Relaxed crystal structures

LaSb5O12 (R-3m), relaxed in r2SCAN:
{"group": "R-3m", "cell": {"a": 7.307, "c": 16.551}, "sites": [["La", "3a", 0, 0, 0], ["Sb", "6c", 0, 0, 0.3476], ["Sb", "9d", 0.5, 0, 0.5], ["O", "18h", 0.1247, 0.8753, 0.1338], ["O", "18h", 0.1317, 0.8683, 0.7167]]}

LaSbO3 (P21/c), relaxed in r2SCAN:
{"group": "P2_1/c", "cell": {"a": 5.674, "b": 8.702, "c": 7.44, "beta": 111.43}, "sites": [["Sb", "4e", 0.5252, 0.1746, 0.333], ["La", "4e", 0.0472, 0.0547, 0.77], ["O", "4e", 0.7912, 0.2861, 0.7213], ["O", "4e", 0.2611, 0.0644, 0.1169], ["O", "4e", 0.276, 0.0085, 0.5467]]}

Sb2O3 (C2/c), relaxed in r2SCAN:
{"group": "C2/c", "cell": {"a": 13.833, "b": 4.991, "c": 5.428, "beta": 115.87}, "sites": [["Sb", "8f", 0.1214, 0.7984, 0.535], ["O", "4e", 0, 1.0305, 0.25], ["O", "8f", 0.1918, 0.9034, 0.2905]]}

Sb2O3 (P41212), relaxed in r2SCAN:
{"group": "P4_12_12", "cell": {"a": 4.675, "c": 18.377}, "sites": [["Sb", "8b", 0.0695, 0.4098, 0.0747], ["O", "8b", 0.3218, 0.3163, 0.1586], ["O", "4a", 0.3644, 0.3644, 0]]}

Sb2O3 (P21/c), relaxed in r2SCAN:
{"group": "P2_1/c", "cell": {"a": 5.458, "b": 10.243, "c": 7.447, "beta": 114.53}, "sites": [["Sb", "4e", 0.5178, 0.1302, 0.3494], ["Sb", "4e", 0.0603, 0.0439, 0.7911], ["O", "4e", 0.7483, 0.3818, 0.6976], ["O", "4e", 0.2278, 0.0298, 0.1311], ["O", "4e", 0.2553, 0.0159, 0.4837]]}
